Relaxed point defects in AlZnPS (Pca21)

Each is one defect in a periodic cell, named by the atoms that it adds and removes. Nearby atoms may have rearranged, and its site needn't be the most stable one. Unless it was free, the lattice is the bulk crystal's, which may come from another functional.

One interstitial S atom (Al16P16S17Zn16, charge -2), loosely relaxed in r2SCAN:
65
Lattice="-6.6464 -7.6479 6.3059 6.6464 -7.6479 6.3059 -6.6464 7.6479 6.3059" pbc="T T T"
Al -0.446 -0.956 3.09
Zn 2.602 -3.115 3.366
P -0.563 -0.945 5.447
S -0.513 -4.704 5.49
S -3.844 -2.856 5.542
P -3.859 0.971 5.527
Al -6.106 -6.691 6.239
Al -6.11 0.946 6.235
Zn -6.107 -2.743 6.253
Al -2.768 -0.95 6.279
Zn -6.078 4.859 6.305
Al 0.382 -6.691 6.393
Zn -2.765 -4.893 6.385
Zn 3.869 -4.918 6.375
Zn 0.525 -2.785 6.356
Zn -2.775 2.836 6.363
S -1.748 -6.854 7.644
P 3.996 -8.597 8.634
P -5.94 -6.702 8.59
S -6.111 -2.838 8.645
P -2.734 -0.939 8.63
P -6.075 0.95 8.595
S 0.505 -10.447 8.708
P 0.85 -6.647 8.726
S 3.987 -4.744 8.748
S 0.542 -2.847 8.729
S -2.791 2.776 8.745
S -6.19 4.698 8.683
P -2.97 -9.049 8.78
S -2.88 -4.521 8.845
Al -3.628 -6.785 9.234
Al -0.697 -8.447 9.258
Zn -0.539 -4.864 9.448
Al -7.199 -0.956 9.384
Al -0.534 -0.922 9.416
Zn 2.763 -10.395 9.467
Al 2.988 -6.671 9.503
Zn -7.054 -4.85 9.462
Al -3.88 0.907 9.456
Zn -7.264 2.759 9.456
Zn -3.931 -2.664 9.582
P -0.606 -8.563 11.679
P -3.876 -6.702 11.662
P -7.233 -1.001 11.703
P -10.6 0.945 11.697
P -0.603 -0.946 11.767
P -3.995 0.955 11.807
S -0.54 -12.407 11.851
S -7.158 -4.766 11.85
S -0.524 -4.762 11.864
S -10.49 -2.869 11.858
S -3.853 -2.847 11.937
S -3.872 -10.586 12.003
Al -2.786 -8.591 12.53
Al -6.069 -6.689 12.511
Zn -2.782 -4.88 12.603
Zn -6.109 -2.779 12.644
Al -2.804 -0.902 12.593
Al -9.403 -0.904 12.739
P -2.755 -8.597 14.885
P -6.084 -6.667 14.868
S -2.854 -4.774 14.988
Al -3.902 -6.711 15.685
Zn -3.838 -10.443 15.804
Zn -7.17 -4.803 15.768

One interstitial S atom (Al16P16S17Zn16, charge -1, atomic moments summing to 0.6 μB), loosely relaxed in r2SCAN:
65
Lattice="-6.6464 -7.6479 6.3059 6.6464 -7.6479 6.3059 -6.6464 7.6479 6.3059" pbc="T T T"
Al -0.468 -0.949 3.095
Zn 2.563 -3.142 3.352
P -0.56 -0.957 5.446
S -3.848 -2.847 5.544
P -3.874 0.973 5.49
S -0.544 -4.771 5.565
Al -6.099 -6.694 6.234
Al -6.11 0.958 6.237
Al 0.496 -6.714 6.344
Zn -6.105 -2.748 6.277
Al -2.769 -0.935 6.26
Zn -2.772 2.825 6.329
Zn -6.084 4.845 6.3
Zn 3.889 -4.893 6.367
Zn -2.816 -4.846 6.414
Zn 0.511 -2.807 6.356
S -1.907 -6.973 7.88
P 3.982 -8.597 8.622
P -5.969 -6.7 8.587
P -2.72 -0.909 8.607
P -6.066 0.96 8.602
S 0.534 -10.475 8.704
P -2.911 -9.08 8.706
P 0.803 -6.649 8.691
S 3.98 -4.736 8.732
S -6.112 -2.82 8.667
S 0.548 -2.846 8.72
S -2.779 2.813 8.719
S -6.194 4.704 8.694
S -2.876 -4.485 8.82
Al -0.625 -8.518 9.311
Al -3.712 -6.74 9.297
Zn -0.546 -4.841 9.446
Al -7.199 -0.936 9.403
Al -0.525 -0.92 9.409
Al -3.864 0.929 9.428
Zn 2.779 -10.4 9.472
Al 2.96 -6.663 9.458
Zn -7.064 -4.834 9.464
Zn -7.262 2.743 9.501
Zn -3.922 -2.622 9.561
P -0.599 -8.569 11.699
P -3.876 -6.7 11.684
P -7.237 -0.976 11.742
P -10.573 0.957 11.724
S -0.527 -12.405 11.848
S -7.156 -4.764 11.847
S -10.503 -2.889 11.824
P -0.583 -0.952 11.761
P -3.935 0.964 11.78
S -0.531 -4.762 11.853
S -3.853 -2.843 11.918
S -3.875 -10.571 11.961
Al -2.781 -8.589 12.537
Al -6.078 -6.694 12.518
Zn -2.781 -4.862 12.605
Zn -6.106 -2.782 12.639
Al -2.781 -0.915 12.581
Al -9.438 -0.957 12.663
P -2.749 -8.587 14.891
P -6.066 -6.669 14.874
S -2.833 -4.763 14.994
Al -3.884 -6.697 15.698
Zn -3.838 -10.439 15.777
Zn -7.158 -4.815 15.771

One interstitial P atom (Al16P17S16Zn16, charge +1), relaxed in r2SCAN:
65
Lattice="-6.6464 -7.6479 6.3059 6.6464 -7.6479 6.3059 -6.6464 7.6479 6.3059" pbc="T T T"
Al -0.685 -1.345 3.098
P -0.576 -0.961 5.419
P 2.715 -6.665 5.5
P -3.912 0.957 5.526
S -0.511 -4.757 5.625
S -3.87 -2.853 5.625
Al -5.963 -6.31 6.044
Al 0.512 -6.706 6.305
Al -2.759 -0.935 6.316
Al -6.122 0.94 6.304
Zn -2.746 -4.796 6.369
Zn 3.808 -4.822 6.369
Zn 0.552 -2.763 6.371
Zn -6.118 -2.728 6.396
Zn -2.806 2.812 6.353
Zn -6.09 4.714 6.393
P -5.92 -8.142 7.746
P -5.814 -6.063 8.375
P -6.053 0.87 8.647
S 0.493 -10.506 8.703
P -2.794 -8.579 8.657
P 3.798 -8.641 8.677
P 0.578 -6.688 8.65
S 3.796 -4.774 8.742
S -2.662 -4.661 8.736
P -2.676 -0.926 8.7
S -2.828 2.889 8.717
S -6.11 -2.856 8.761
S 0.555 -2.823 8.774
S -6.139 4.417 8.786
Al -0.563 -8.579 9.439
Al -3.734 -6.555 9.406
Zn -3.908 -10.454 9.524
Al 2.758 -6.707 9.49
Zn -0.467 -4.819 9.517
Zn -3.857 -2.756 9.511
Al -7.199 -0.966 9.465
Al -0.458 -0.895 9.49
Al -3.86 0.957 9.457
Zn 2.696 -10.479 9.552
Zn -7.32 -4.776 9.562
Zn -7.264 2.575 9.595
P -10.44 1.029 11.68
S -0.632 -12.26 11.765
P -0.595 -8.578 11.78
P -3.921 -6.659 11.751
P -7.282 -0.949 11.813
S -3.871 -10.497 11.892
S -7.199 -4.755 11.899
S -0.553 -4.79 11.882
S -10.528 -2.862 11.884
S -3.843 -2.848 11.885
P -0.555 -0.85 12.036
Al -6.12 -6.694 12.544
Al -2.793 -8.571 12.563
Zn -6.103 -2.763 12.64
Al -9.506 -0.923 12.616
Zn -2.803 -4.833 12.651
Al -2.86 -0.909 12.652
P -2.731 -8.608 14.909
P -6.046 -6.66 14.921
S -2.798 -4.744 15.014
Al -3.816 -6.684 15.656
Zn -7.234 -4.816 15.704
Zn -3.86 -10.41 15.817

One interstitial P atom (Al16P17S16Zn16, charge +3), loosely relaxed in r2SCAN:
65
Lattice="-6.6464 -7.6479 6.3059 6.6464 -7.6479 6.3059 -6.6464 7.6479 6.3059" pbc="T T T"
S 0.557 -2.864 2.395
Al -0.576 -0.986 3.078
P -0.584 -1.001 5.42
P -3.874 0.99 5.439
S -0.536 -4.765 5.543
S -3.88 -2.827 5.511
Al -6.152 -6.709 6.187
Al 0.555 -6.68 6.216
Al -2.784 -0.917 6.249
Zn -2.773 -4.8 6.275
Zn 0.519 -2.817 6.347
Al -6.036 1.028 6.284
Zn -2.749 2.822 6.319
Zn -6.061 4.915 6.338
Zn 3.863 -4.882 6.357
Zn -6.012 -3.023 6.376
P -6.222 -6.681 8.538
P 3.884 -8.609 8.579
P 0.603 -6.689 8.584
P -2.728 -0.933 8.585
P -6.049 0.965 8.611
S -2.83 -4.726 8.659
S 3.812 -4.729 8.711
S -6.139 -2.864 8.685
S 0.541 -2.898 8.704
S -2.791 2.905 8.686
P -2.717 -8.561 8.759
Al -0.306 -8.737 9.201
Al -4.081 -6.539 9.241
Zn 2.824 -10.458 9.444
Al 2.818 -6.691 9.403
Al -0.53 -0.975 9.38
Al -7.166 -0.921 9.411
Al -3.841 0.963 9.4
Zn -3.889 -10.487 9.527
Zn -7.262 -4.812 9.46
Zn -0.546 -4.838 9.471
Zn -3.877 -2.738 9.451
Zn -7.16 2.807 9.478
P -1.912 -7.17 10.512
P -0.615 -8.549 11.677
P -3.802 -6.677 11.709
P -0.591 -0.969 11.722
P -3.895 0.965 11.747
S -0.566 -12.416 11.797
S -7.135 -4.787 11.816
S -3.841 -2.876 11.812
P -7.196 -0.957 11.77
P -10.571 1.01 11.767
S -3.877 -10.567 11.874
S -0.49 -4.73 11.856
S -10.446 -2.816 11.931
Al -9.392 -0.856 12.506
Al -2.787 -0.943 12.535
Al -6.217 -6.747 12.557
Zn -6.061 -2.821 12.559
Al -2.856 -8.728 12.664
Zn -2.725 -4.756 12.654
P -6.031 -6.723 14.877
S -6.052 -3.02 14.935
P -2.734 -8.591 14.958
S -2.757 -4.77 15.001
Al -3.845 -6.669 15.714
Zn -7.226 -4.928 15.735
Zn -3.888 -10.422 15.832

One interstitial P atom (Al16P17S16Zn16, charge -1), loosely relaxed in r2SCAN:
65
Lattice="-6.6464 -7.6479 6.3059 6.6464 -7.6479 6.3059 -6.6464 7.6479 6.3059" pbc="T T T"
Al -0.429 -0.991 3.125
S -0.548 -4.705 5.454
S -3.873 -2.84 5.535
P -0.582 -0.937 5.47
P -3.898 1 5.483
Al -6.133 0.982 6.216
Al -6.117 -6.68 6.271
Al 0.452 -6.688 6.271
Zn -2.752 -4.828 6.344
Zn 3.842 -4.846 6.333
Zn 0.521 -2.792 6.323
Zn -6.118 -2.749 6.285
Al -2.799 -0.932 6.259
Zn -2.769 2.836 6.328
Zn -6.116 4.925 6.338
P 1.305 -7.593 8.354
P -0.562 -6.401 8.379
P -2.834 -8.716 8.63
P 4.068 -8.687 8.632
P -6.054 -6.69 8.62
P -2.767 -0.949 8.613
P -6.092 0.964 8.573
S -3 -4.651 8.711
S 3.874 -4.744 8.72
S -6.19 -2.836 8.672
S 0.534 -2.8 8.715
S -2.805 2.845 8.696
S -6.101 4.727 8.692
Al -0.58 -8.598 9.36
Al -3.829 -6.705 9.383
Al -7.237 -0.922 9.387
Al -0.561 -0.907 9.418
Al -3.887 0.957 9.394
Zn -7.243 2.803 9.424
Zn -3.909 -10.531 9.495
Zn 2.697 -10.402 9.455
Al 3.045 -6.741 9.486
Zn -7.163 -4.84 9.488
Zn -3.994 -2.704 9.51
Zn -0.69 -4.551 9.607
P -0.598 -8.559 11.714
P -3.913 -6.659 11.744
P -7.275 -0.958 11.723
P -3.963 1.014 11.731
P -0.622 -0.91 11.763
P -10.557 0.986 11.78
S -0.551 -12.407 11.882
S -3.867 -10.509 11.881
S -7.172 -4.745 11.861
S -0.568 -4.697 11.921
S -10.525 -2.857 11.855
S -3.896 -2.808 11.89
Al -2.796 -8.563 12.538
Al -6.114 -6.677 12.558
Zn -2.844 -4.804 12.643
Al -9.447 -0.929 12.593
Al -2.839 -0.867 12.602
Zn -6.135 -2.733 12.703
P -2.778 -8.582 14.891
P -6.073 -6.701 14.91
S -2.849 -4.764 15.008
S -6.214 -3.016 15.051
Al -3.884 -6.692 15.73
Zn -3.864 -10.416 15.804
Zn -7.233 -4.932 15.812

One interstitial P atom (Al16P17S16Zn16, charge -3), relaxed in r2SCAN:
65
Lattice="-6.6464 -7.6479 6.3059 6.6464 -7.6479 6.3059 -6.6464 7.6479 6.3059" pbc="T T T"
Al -0.55 -1.012 3.167
S 0.992 -5.035 4.419
P -0.589 -0.964 5.523
P -3.836 0.966 5.488
S -3.962 -2.825 5.633
Al -6.11 0.897 6.034
Al 0.58 -6.483 6.237
Zn -6.04 4.82 6.195
Al -6.166 -6.734 6.328
Zn 3.812 -4.884 6.378
Zn 0.479 -2.857 6.394
Zn -6.177 -2.771 6.414
Al -2.794 -0.953 6.377
Zn -2.75 2.791 6.414
Zn -3.001 -4.823 6.483
P -0.8 -4.69 6.768
P -6.072 0.77 8.314
S -6.098 4.858 8.541
S 0.49 -10.562 8.735
P 3.913 -8.692 8.732
P -2.79 -8.577 8.656
P 0.673 -6.837 8.706
P -6.167 -6.729 8.679
P -2.825 -0.845 8.725
S 3.821 -4.763 8.776
S -6.216 -2.871 8.779
S -2.795 2.907 8.764
S -3.178 -4.754 8.946
S 0.629 -2.707 8.911
Zn -0.62 -4.864 9.098
Zn -7.155 2.706 9.07
Al -0.566 -8.622 9.42
Al -7.209 -0.9 9.433
Al 2.822 -6.754 9.469
Al -3.99 -6.733 9.525
Zn -7.234 -4.859 9.542
Al -0.599 -0.907 9.48
Zn -3.921 -10.457 9.554
Zn 2.716 -10.469 9.571
Zn -3.955 -2.684 9.59
Al -4.125 1.159 9.625
P -0.653 -8.658 11.738
S -0.539 -4.785 11.74
P -0.577 -0.986 11.815
P -7.199 -0.84 11.791
P -10.635 0.962 11.814
S -0.55 -12.425 11.941
P -3.955 -6.726 11.866
S -7.157 -4.744 11.917
S -10.393 -2.865 11.927
S -3.826 -10.48 11.963
S -3.871 -2.899 11.969
P -3.77 0.785 11.951
Al -2.793 -8.588 12.648
Al -6.152 -6.705 12.637
Zn -2.753 -4.884 12.612
Al -9.403 -0.873 12.613
Zn -6.131 -2.713 12.659
Al -2.706 -1.063 12.713
P -2.754 -8.56 14.986
P -6.112 -6.655 14.982
S -2.82 -4.779 15.046
Al -3.91 -6.691 15.776
Zn -3.834 -10.387 15.884
Zn -7.238 -4.844 15.863

One interstitial P atom (Al16P17S16Zn16, charge +2, atomic moments summing to 0.5 μB), relaxed in r2SCAN:
65
Lattice="-6.6464 -7.6479 6.3059 6.6464 -7.6479 6.3059 -6.6464 7.6479 6.3059" pbc="T T T"
S 0.545 -2.871 2.385
Al -0.561 -0.978 3.085
P -0.583 -0.986 5.429
P -3.862 1.001 5.43
S -0.526 -4.766 5.536
S -3.86 -2.838 5.514
Al -6.139 -6.707 6.197
Al 0.572 -6.678 6.209
Al -2.783 -0.919 6.238
Zn 3.865 -4.857 6.34
Zn -2.769 -4.8 6.269
Al -6.031 1.01 6.266
Zn -2.763 2.843 6.308
Zn -6.087 4.883 6.317
Zn -6.04 -2.945 6.352
Zn 0.52 -2.809 6.35
P -6.196 -6.676 8.548
P 3.897 -8.605 8.58
P 0.631 -6.673 8.56
S -2.817 -4.713 8.646
P -2.727 -0.935 8.578
P -6.043 0.965 8.602
P -2.74 -8.597 8.733
S 3.836 -4.727 8.699
S -6.124 -2.868 8.691
S 0.525 -2.914 8.71
S -2.787 2.901 8.682
Al -0.287 -8.684 9.252
Al -4.05 -6.515 9.272
Zn 2.825 -10.454 9.45
Al 2.827 -6.681 9.389
Zn -3.87 -2.74 9.449
Al -0.53 -0.978 9.381
Al -7.167 -0.928 9.399
Al -3.835 0.961 9.389
Zn -3.899 -10.497 9.509
Zn -0.579 -4.906 9.483
Zn -7.241 -4.81 9.466
Zn -7.162 2.801 9.473
P -2.078 -7.444 10.579
P -0.481 -8.616 11.747
P -0.581 -0.966 11.725
P -3.882 0.977 11.733
S -0.552 -12.421 11.817
P -3.922 -6.616 11.755
S -7.162 -4.765 11.83
S -3.833 -2.855 11.816
P -7.197 -0.948 11.762
P -10.56 1.003 11.759
S -3.87 -10.538 11.864
S -0.505 -4.755 11.851
S -10.466 -2.807 11.91
Al -9.393 -0.866 12.516
Al -2.776 -0.927 12.535
Al -2.832 -8.68 12.624
Al -6.213 -6.72 12.568
Zn -2.74 -4.766 12.641
Zn -6.06 -2.808 12.566
P -2.738 -8.599 14.939
P -6.05 -6.712 14.898
S -6.058 -2.985 14.945
S -2.76 -4.768 14.998
Al -3.849 -6.675 15.702
Zn -3.895 -10.429 15.81
Zn -7.217 -4.903 15.76

One interstitial P atom (Al16P17S16Zn16, charge -2, atomic moments summing to 0.5 μB), relaxed in r2SCAN:
65
Lattice="-6.6464 -7.6479 6.3059 6.6464 -7.6479 6.3059 -6.6464 7.6479 6.3059" pbc="T T T"
Al -0.54 -0.987 3.163
S 0.714 -5.077 4.518
P -0.598 -0.936 5.521
P -3.848 0.966 5.486
S -3.953 -2.823 5.621
Al -6.105 0.895 6.071
Zn -6.059 4.82 6.229
Al -6.151 -6.71 6.332
Al 0.57 -6.597 6.303
Zn 3.813 -4.88 6.374
Zn -2.922 -4.816 6.38
Zn -6.168 -2.778 6.417
Al -2.8 -0.944 6.366
Zn -2.773 2.781 6.441
Zn 0.533 -2.716 6.491
P -0.695 -4.633 6.596
P -6.062 0.796 8.359
S -6.119 4.839 8.576
S 0.49 -10.559 8.743
P 3.915 -8.668 8.714
P -2.785 -8.589 8.653
P 0.645 -6.823 8.72
P -6.125 -6.7 8.683
P -2.814 -0.862 8.717
S 3.824 -4.765 8.763
S -6.181 -2.884 8.784
S -2.837 2.902 8.805
S -3.007 -4.758 8.863
S 0.61 -2.729 8.931
Zn -7.233 2.709 9.026
Zn -0.578 -4.848 9.142
Al -0.575 -8.638 9.441
Al -7.202 -0.913 9.435
Zn -3.943 -10.432 9.547
Al -3.932 -6.713 9.499
Al 2.821 -6.74 9.468
Al -0.6 -0.894 9.498
Zn 2.722 -10.449 9.562
Zn -7.234 -4.855 9.551
Zn -3.917 -2.725 9.562
Al -4.078 1.082 9.605
P -0.652 -8.657 11.759
P -3.95 -6.714 11.843
S -0.534 -4.792 11.771
P -0.568 -0.97 11.829
P -7.216 -0.881 11.796
P -10.616 0.961 11.808
S -0.556 -12.418 11.94
S -7.182 -4.74 11.929
S -10.419 -2.879 11.941
S -3.871 -2.898 11.944
P -3.8 0.807 11.936
S -3.86 -10.494 11.95
Al -2.807 -8.594 12.634
Al -6.15 -6.684 12.627
Zn -2.759 -4.878 12.606
Al -9.416 -0.898 12.61
Zn -6.13 -2.738 12.669
Al -2.713 -1.048 12.689
P -2.757 -8.58 14.978
P -6.116 -6.658 14.976
S -2.866 -4.777 15.022
Al -3.914 -6.705 15.768
Zn -3.819 -10.412 15.9
Zn -7.245 -4.846 15.867

One interstitial Al atom (Al17P16S16Zn16, charge +3), loosely relaxed in r2SCAN:
65
Lattice="-6.6464 -7.6479 6.3059 6.6464 -7.6479 6.3059 -6.6464 7.6479 6.3059" pbc="T T T"
S 0.612 -2.737 2.335
Al -0.635 -0.912 3.2
P -0.579 -0.948 5.509
P -3.897 0.963 5.474
S -0.518 -4.769 5.558
S -3.836 -2.882 5.582
Zn -6.145 4.693 6.14
Al -6.186 -6.494 6.167
Al -6.097 0.945 6.245
Al 0.604 -6.675 6.258
Zn -6.061 -2.725 6.33
Al -2.784 -0.942 6.3
Zn -2.75 2.774 6.343
Zn -2.759 -4.84 6.36
Zn 3.848 -4.828 6.356
Zn 0.54 -2.789 6.351
Al -5.036 -8.582 7.477
P -2.831 -8.577 8.574
P 3.877 -8.603 8.635
P -6.038 -6.702 8.579
P 0.57 -6.681 8.601
P -6.017 0.967 8.591
S 0.527 -10.51 8.693
S 3.851 -4.775 8.725
S -2.784 -4.725 8.715
S -6.082 -2.889 8.696
S 0.553 -2.875 8.734
P -2.706 -0.949 8.656
S -2.779 2.897 8.703
Al -0.485 -8.593 9.406
Al 2.769 -6.701 9.437
Zn -0.544 -4.842 9.446
Al -7.141 -0.946 9.37
Al -0.49 -0.938 9.418
Al -3.821 0.959 9.428
Zn 2.764 -10.43 9.531
Al -3.816 -6.59 9.484
Zn -7.255 -4.729 9.517
Zn -3.852 -2.762 9.52
Zn -7.283 2.615 9.548
Zn -3.781 -10.506 9.596
P -0.6 -8.585 11.743
P -7.101 -0.948 11.723
S -0.572 -12.289 11.83
P -3.906 -6.679 11.801
S -0.582 -4.81 11.83
P -0.502 -0.909 11.836
P -10.571 0.934 11.829
P -3.845 0.968 11.773
S -3.861 -10.509 11.908
S -7.152 -4.762 11.856
S -3.804 -2.874 11.886
S -10.464 -2.844 11.901
Al -9.252 -0.937 12.468
Al -2.782 -8.581 12.59
Al -6.106 -6.69 12.591
Zn -6.044 -2.806 12.638
Al -2.771 -0.945 12.605
Zn -2.808 -4.845 12.698
P -2.714 -8.601 14.939
P -6.06 -6.664 14.943
S -2.811 -4.765 15.074
Al -3.867 -6.723 15.725
Zn -3.853 -10.433 15.77
Zn -7.194 -4.818 15.76

One interstitial Al atom (Al17P16S16Zn16, charge +2, atomic moments summing to 0.5 μB), loosely relaxed in r2SCAN:
65
Lattice="-6.6464 -7.6479 6.3059 6.6464 -7.6479 6.3059 -6.6464 7.6479 6.3059" pbc="T T T"
S 0.557 -2.8 2.393
Al -0.65 -0.914 3.204
P -0.581 -0.945 5.513
P -3.897 0.967 5.467
S -0.506 -4.76 5.562
S -3.844 -2.862 5.571
Zn -6.157 4.73 6.14
Al -6.134 -6.576 6.172
Al 0.577 -6.687 6.257
Zn -2.752 -4.814 6.333
Zn 3.866 -4.833 6.347
Zn -6.071 -2.756 6.337
Al -2.792 -0.934 6.289
Al -6.091 0.943 6.258
Zn -2.747 2.78 6.33
Zn 0.55 -2.787 6.352
Al -5.024 -8.63 7.594
P -2.769 -8.58 8.594
P 3.867 -8.593 8.621
P -6.052 -6.689 8.601
P 0.572 -6.677 8.604
P -2.724 -0.944 8.638
P -6.03 0.97 8.604
S 0.528 -10.511 8.7
S 3.864 -4.775 8.715
S -2.786 -4.724 8.705
S -6.094 -2.883 8.703
S 0.551 -2.867 8.73
S -2.773 2.891 8.703
Al -0.482 -8.588 9.435
Al 2.769 -6.687 9.428
Zn -0.544 -4.836 9.448
Al -7.149 -0.941 9.391
Al -0.514 -0.933 9.412
Al -3.833 0.962 9.427
Zn 2.764 -10.429 9.515
Al -3.81 -6.603 9.475
Zn -7.227 -4.767 9.526
Zn -3.862 -2.761 9.508
Zn -7.241 2.694 9.531
Zn -3.776 -10.501 9.588
P -7.147 -0.955 11.74
S -0.547 -12.341 11.847
P -0.58 -8.595 11.769
P -3.905 -6.684 11.795
S -0.569 -4.819 11.831
P -0.556 -0.929 11.796
P -10.528 0.986 11.784
P -3.871 0.98 11.773
S -3.848 -10.504 11.906
S -7.148 -4.761 11.872
S -10.466 -2.88 11.873
S -3.82 -2.87 11.873
Al -9.328 -0.928 12.477
Al -2.769 -8.577 12.591
Al -6.103 -6.689 12.595
Zn -6.056 -2.796 12.64
Al -2.786 -0.935 12.579
Zn -2.801 -4.84 12.663
P -2.718 -8.593 14.937
P -6.048 -6.669 14.944
S -2.789 -4.742 15.033
Al -3.842 -6.687 15.72
Zn -3.844 -10.438 15.773
Zn -7.183 -4.826 15.775

S in place of one Al atom (Al15P16S17Zn16, charge +1), loosely relaxed in r2SCAN:
64
Lattice="-6.6464 -7.6479 6.3059 6.6464 -7.6479 6.3059 -6.6464 7.6479 6.3059" pbc="T T T"
S 0.534 -2.931 2.442
Al -0.554 -1.04 3.121
P -0.603 -0.921 5.464
P -3.911 0.944 5.472
S -0.608 -4.797 5.589
S -3.885 -2.88 5.568
S -5.973 -6.931 6.323
Al 0.546 -6.695 6.272
Zn 3.841 -4.765 6.294
Zn 0.463 -2.787 6.345
Zn -6.159 -2.692 6.301
Al -2.801 -0.955 6.278
Al -6.113 0.997 6.275
Zn -2.72 2.748 6.302
Zn -2.863 -4.84 6.373
Zn -6.022 4.739 6.403
P -2.709 -8.673 8.648
P 3.91 -8.606 8.635
P -5.996 -6.801 8.568
P 0.595 -6.675 8.618
P -2.715 -0.956 8.649
P -6.058 0.954 8.625
S 0.561 -10.494 8.661
S -2.796 -4.779 8.73
S 3.86 -4.781 8.691
S -6.098 -2.862 8.689
S 0.529 -2.852 8.738
S -2.811 2.876 8.665
Zn -7.176 -4.843 9.347
Al -0.497 -8.591 9.428
Al -3.761 -6.742 9.416
Al 2.794 -6.693 9.431
Al -7.187 -0.947 9.4
Al -0.496 -0.899 9.403
Al -3.85 0.959 9.415
Zn -3.862 -10.489 9.536
Zn 2.772 -10.453 9.493
Zn -0.526 -4.843 9.49
Zn -3.866 -2.785 9.493
Zn -7.208 2.75 9.522
S -0.721 -12.072 11.774
P -0.612 -8.493 11.766
P -3.935 -6.672 11.76
S -7.133 -4.767 11.773
P -0.452 -1.033 11.849
P -7.216 -0.948 11.752
P -3.893 1 11.766
S -3.964 -10.475 11.889
S -0.552 -4.74 11.87
S -10.474 -2.939 11.86
S -3.769 -2.827 11.867
P -10.556 0.812 11.854
Al -2.815 -8.585 12.564
Al -6.125 -6.674 12.579
Zn -6.058 -2.785 12.597
Al -9.37 -1.091 12.627
Al -2.772 -0.87 12.61
Zn -2.797 -4.847 12.655
P -2.761 -8.6 14.932
P -6.116 -6.602 14.947
S -2.814 -4.801 15.062
Al -3.926 -6.718 15.706
Zn -3.85 -10.465 15.783
Zn -7.244 -4.734 15.838

S in place of one Al atom (Al15P16S17Zn16, charge +2, atomic moments summing to 0.6 μB), loosely relaxed in r2SCAN:
64
Lattice="-6.6464 -7.6479 6.3059 6.6464 -7.6479 6.3059 -6.6464 7.6479 6.3059" pbc="T T T"
S 0.527 -2.929 2.432
Al -0.56 -1.043 3.116
P -0.583 -0.93 5.459
P -3.908 0.944 5.475
S -0.602 -4.792 5.586
S -3.855 -2.876 5.561
S -6.005 -6.892 6.317
Al 0.538 -6.688 6.284
Zn 3.825 -4.799 6.319
Zn 0.482 -2.8 6.344
Al -2.781 -0.945 6.279
Al -6.108 0.964 6.277
Zn -2.729 2.753 6.31
Zn -2.84 -4.824 6.389
Zn -6.07 -2.708 6.352
Zn -6.029 4.739 6.397
P -2.725 -8.665 8.645
P 3.907 -8.602 8.635
P -6.011 -6.78 8.552
P 0.594 -6.672 8.629
P -2.712 -0.957 8.648
P -6.062 0.954 8.622
S 0.554 -10.503 8.674
S -2.794 -4.769 8.734
S 3.862 -4.779 8.695
S -6.099 -2.858 8.711
S 0.53 -2.849 8.737
S -2.808 2.878 8.68
Al -0.507 -8.592 9.409
Al -3.759 -6.727 9.41
Al 2.793 -6.694 9.436
Zn -7.188 -4.829 9.37
Al -7.195 -0.934 9.408
Al -0.498 -0.9 9.39
Al -3.855 0.952 9.405
Zn -3.877 -10.485 9.521
Zn 2.779 -10.454 9.484
Zn -0.527 -4.837 9.492
Zn -3.859 -2.782 9.5
Zn -7.21 2.752 9.519
S -0.681 -12.09 11.775
P -0.619 -8.569 11.76
P -3.926 -6.672 11.753
S -7.139 -4.762 11.775
P -0.462 -0.993 11.846
P -7.234 -0.931 11.76
P -3.9 0.987 11.759
S -3.928 -10.503 11.88
S -0.547 -4.761 11.872
S -10.483 -2.935 11.859
S -3.784 -2.83 11.87
P -10.591 0.851 11.855
Al -2.826 -8.592 12.571
Al -6.122 -6.669 12.563
Zn -6.073 -2.779 12.603
Al -9.396 -1.084 12.627
Al -2.794 -0.879 12.616
Zn -2.794 -4.843 12.653
P -2.764 -8.601 14.934
P -6.101 -6.616 14.934
S -2.812 -4.798 15.058
Al -3.916 -6.71 15.694
Zn -3.856 -10.462 15.785
Zn -7.235 -4.76 15.785

P in place of one Zn atom (Al16P17S16Zn15, charge +3), loosely relaxed in r2SCAN:
64
Lattice="-6.6464 -7.6479 6.3059 6.6464 -7.6479 6.3059 -6.6464 7.6479 6.3059" pbc="T T T"
S 0.527 -2.877 2.406
Al -0.538 -0.975 3.124
P 2.775 -6.659 5.49
P -0.625 -0.997 5.476
P -3.904 0.998 5.454
S -0.549 -4.76 5.583
S -4.107 -2.861 5.622
Al -6.026 -6.748 6.327
Al 0.547 -6.699 6.261
P -6.1 -2.795 6.327
Al -2.795 -0.836 6.317
Al -6.048 1.002 6.32
Zn -2.763 2.825 6.34
Zn -6.114 4.863 6.341
Zn -2.718 -5.001 6.422
Zn 3.756 -4.783 6.408
Zn 0.511 -2.801 6.392
S -6.133 -2.839 8.453
P -2.725 -8.609 8.627
P 3.907 -8.6 8.635
P -6.039 -6.712 8.648
P 0.58 -6.698 8.628
P -2.736 -0.922 8.637
P -6.053 1.009 8.642
S -2.776 -4.787 8.734
S 3.834 -4.747 8.736
S 0.525 -2.875 8.749
S -2.801 2.897 8.724
Zn 2.741 -10.452 9.332
Al -0.511 -8.631 9.333
Al -3.835 -6.716 9.45
Al 2.781 -6.702 9.412
Al -0.525 -0.94 9.436
Al -7.237 -0.834 9.387
Zn -3.887 -10.431 9.469
Zn -7.28 -4.991 9.505
Zn -0.52 -4.852 9.502
Zn -3.701 -2.803 9.499
Al -3.85 0.975 9.451
Zn -7.2 2.839 9.515
P -7.193 -0.973 11.724
P -0.528 -8.718 11.81
P -3.867 -6.719 11.793
S -7.154 -4.786 11.839
S -3.832 -2.884 11.839
P -0.585 -0.911 11.784
P -10.529 0.937 11.763
S -0.431 -12.192 11.924
S -3.899 -10.523 11.855
S -0.535 -4.8 11.873
S -10.507 -2.878 11.896
Al -2.853 -8.655 12.624
Al -6.105 -6.737 12.568
Zn -6.074 -2.815 12.554
Al -9.4 -0.975 12.565
Al -2.785 -0.94 12.585
Zn -2.773 -4.859 12.658
P -2.774 -8.616 14.942
P -6.063 -6.69 14.929
S -6.118 -2.886 14.943
S -2.793 -4.762 15.041
Zn -7.205 -4.823 15.619
Al -3.864 -6.685 15.718
Zn -3.896 -10.436 15.853
